Relaxed crystal structures

Na2Cr2TiO6 (Cm), relaxed in r2SCAN+U:
{"group": "Cm", "cell": {"a": 5.098, "b": 8.805, "c": 5.782, "beta": 107.07}, "sites": [["Ti", "2a", 0, 0, 0], ["Cr", "4b", -0.0121, 0.3343, -0.0296], ["Na", "4b", 0.1625, 0.3332, 0.4874], ["O", "2a", 0.39, 0, 0.1681], ["O", "4b", 0.386, 0.3321, 0.1672], ["O", "2a", 0.6092, 0, 0.7907], ["O", "4b", 0.5895, 0.3354, 0.7907]]}

Na2Cr2TcO6 (Cm), relaxed in r2SCAN+U:
{"group": "Cm", "cell": {"a": 5.128, "b": 8.888, "c": 5.81, "beta": 106.94}, "sites": [["Tc", "2a", 0, 0, 0], ["Cr", "4b", -0.0098, 0.3342, -0.0167], ["Na", "4b", 0.1638, 0.3333, 0.4966], ["O", "2a", 0.4036, 0, 0.1811], ["O", "4b", 0.3837, 0.3276, 0.178], ["O", "2a", 0.6018, 0, 0.799], ["O", "4b", 0.5946, 0.3309, 0.7982]]}

NaCrTc2O6 (R3), relaxed in r2SCAN+U:
{"group": "R3", "cell": {"a": 5.206, "c": 13.886}, "sites": [["Na", "3a", 0, 0, 0.145], ["Tc", "3a", 0, 0, 0.3591], ["Cr", "3a", 0, 0, 0.6715], ["Tc", "3a", 0, 0, 0.8666], ["O", "9b", 0.3327, 0.0172, 0.2755], ["O", "9b", 0.7444, 0.0549, 0.7659]]}

NaCrTcO4 (P1), relaxed in r2SCAN+U:
{"group": "P1", "cell": {"a": 5.067, "b": 5.901, "c": 5.906, "alpha": 88.89, "beta": 87.44, "gamma": 75.69}, "sites": [["Na", "1a", 0, 0, 0], ["Na", "1a", 0.3921, 0.9897, 0.4666], ["Cr", "1a", 0.1722, 0.5066, 0.4897], ["Cr", "1a", 0.6958, 0.487, 0.2593], ["Tc", "1a", 0.2168, 0.4844, 0.9852], ["Tc", "1a", 0.6594, 0.4962, 0.7635], ["O", "1a", 0.0649, 0.313, 0.7458], ["O", "1a", 0.0842, 0.3079, 0.2484], ["O", "1a", 0.2813, 0.7035, 0.7314], ["O", "1a", 0.3079, 0.6763, 0.2349], ["O", "1a", 0.5552, 0.3207, 0.5119], ["O", "1a", 0.5941, 0.2845, 0.022], ["O", "1a", 0.7856, 0.675, 0.5021], ["O", "1a", 0.8173, 0.6653, 0.0021]]}

NaCrTiO4 (P1), relaxed in r2SCAN+U:
{"group": "P1", "cell": {"a": 5.097, "b": 5.892, "c": 5.878, "alpha": 92, "beta": 90.4, "gamma": 73.73}, "sites": [["Na", "1a", 0, 0, 0], ["Na", "1a", 0.3937, 0.9992, 0.4928], ["Cr", "1a", 0.1985, 0.511, 0.5044], ["Cr", "1a", 0.7042, 0.5003, 0.254], ["Ti", "1a", 0.2159, 0.4737, 1.0112], ["Ti", "1a", 0.6997, 0.5104, 0.7462], ["O", "1a", 0.0966, 0.3153, 0.7485], ["O", "1a", 0.1016, 0.3107, 0.2483], ["O", "1a", 0.3137, 0.6841, 0.7659], ["O", "1a", 0.3094, 0.6805, 0.2532], ["O", "1a", 0.588, 0.328, 0.5011], ["O", "1a", 0.6003, 0.3169, -0.0067], ["O", "1a", 0.8024, 0.6856, 0.5128], ["O", "1a", 0.8273, 0.671, 0.006]]}

NaCrTc2O6 (Cm), relaxed in r2SCAN+U:
{"group": "Cm", "cell": {"a": 5.282, "b": 8.556, "c": 6.045, "beta": 106.23}, "sites": [["Cr", "2a", -0.003, 0, -0.008], ["Tc", "4b", 0.0048, 0.3484, 0.0069], ["Na", "2a", 0.1508, 0, 0.5036], ["O", "2a", 0.3693, 0, 0.2004], ["O", "4b", 0.3928, 0.3351, 0.1763], ["O", "2a", 0.6176, 0, 0.8005], ["O", "4b", 0.6207, 0.3319, 0.8281]]}

NaFeCrO5 (C2/c), relaxed in r2SCAN+U:
{"group": "C2/c", "cell": {"a": 6.842, "b": 8.908, "c": 6.947, "beta": 112.02}, "sites": [["Na", "4e", 0, 0.3199, 0.25], ["Fe", "4a", 0, 0, 0], ["Cr", "4e", 0, 0.6734, 0.25], ["O", "4e", 0, 0.0644, 0.25], ["O", "8f", 0.1035, 0.2174, 0.6212], ["O", "8f", 0.1805, 0.4351, 0.9132]]}

NaFeCrO5 (P21), relaxed in r2SCAN+U:
{"group": "P2_1", "cell": {"a": 5.396, "b": 6.073, "c": 7.948, "beta": 97.93}, "sites": [["Na", "2a", 1.3936, 0.446, 0.2918], ["Fe", "2a", -0.0953, -0.2853, 0.0724], ["Cr", "2a", 0.4469, 0.9453, 0.257], ["O", "2a", 0.0507, 0.4438, 0.0688], ["O", "2a", 0.6655, 0.7557, 0.2355], ["O", "2a", 0.1807, 0.815, 0.2599], ["O", "2a", 0.4846, 0.5868, 0.5711], ["O", "2a", 0.4123, 0.1183, 0.0972]]}

NaAlCrO5 (P21), no spin, relaxed in r2SCAN+U:
{"group": "P2_1", "cell": {"a": 4.998, "b": 5.372, "c": 9.172, "beta": 105.33}, "sites": [["Na", "2a", 1.1103, 0.446, 0.3196], ["Al", "2a", -0.032, -0.0038, 0.0788], ["Cr", "2a", 0.5594, 0.8643, 0.288], ["O", "2a", 0.0321, 0.3096, 0.0726], ["O", "2a", 0.6529, 0.958, 0.1352], ["O", "2a", 0.2069, 0.8734, 0.2478], ["O", "2a", 0.6952, 1.0414, 0.4283], ["O", "2a", 0.659, 0.5841, 0.3287]]}

NaCrTc2O6 (Cm), relaxed in HSE06:
{"group": "Cm", "cell": {"a": 5.213, "b": 8.962, "c": 6.029, "beta": 106.61}, "sites": [["Cr", "2a", -0.003, 0, -0.008], ["Tc", "4b", 0.0047, 0.3324, 0.0083], ["Na", "2a", 0.1733, 0, 0.5063], ["O", "2a", 0.3814, 0, 0.1769], ["O", "4b", 0.3986, 0.3392, 0.1789], ["O", "2a", 0.6046, 0, 0.8268], ["O", "4b", 0.6151, 0.3344, 0.8273]]}

NaCrTcO4 (Pm), relaxed in r2SCAN+U:
{"group": "Pm", "cell": {"a": 5.212, "b": 5.732, "c": 5.93, "beta": 106.4}, "sites": [["Cr", "1a", 0, 0, 0.995], ["Cr", "1b", 0.0152, 0.5, 0.0152], ["Tc", "2c", 0.5082, 0.2282, 0.0038], ["Na", "1a", 0.1728, 0, 0.5071], ["Na", "1b", 0.8091, 0.5, 0.5016], ["O", "1a", 0.3758, 0, 0.2035], ["O", "1a", 0.6215, 0, 0.7919], ["O", "1b", 0.4086, 0.5, 0.1825], ["O", "1b", 0.6263, 0.5, 0.835], ["O", "2c", 0.8976, 0.2446, 0.1914], ["O", "2c", 0.1173, 0.2495, 0.8186]]}

NaCrTcO4 (Cmc21), relaxed in r2SCAN+U:
{"group": "Cmc2_1", "cell": {"a": 2.904, "b": 9.971, "c": 10.04}, "sites": [["Na", "4a", 0, 0.3881, 0.75], ["Tc", "4a", 0, 0.1332, 0.5679], ["Cr", "4a", 0, 0.1356, 0.9222], ["O", "4a", 0, 0.0658, 0.7461], ["O", "4a", 0, 0.2306, 0.1022], ["O", "4a", 0, 0.2375, 0.3898], ["O", "4a", 0, 0.4991, 0.4948]]}

NaCrTcO4 (Cm), relaxed in r2SCAN+U:
{"group": "Cm", "cell": {"a": 10.441, "b": 5.724, "c": 6.68, "beta": 121.56}, "sites": [["Cr", "2a", -0.0135, 0, -0.0085], ["Cr", "2a", 0.5, 0, 0], ["Tc", "4b", 0.2444, 0.2247, -0.0021], ["Na", "2a", 0.1593, 0, 0.4976], ["Na", "2a", 0.8173, 0, 0.4834], ["O", "2a", 0.4085, 0, 0.1994], ["O", "2a", 0.8863, 0, 0.1777], ["O", "2a", 0.0779, 0, 0.7875], ["O", "2a", 0.6095, 0, 0.8315], ["O", "4b", 0.1405, 0.2417, 0.1826], ["O", "4b", 0.3461, 0.2439, 0.8101]]}
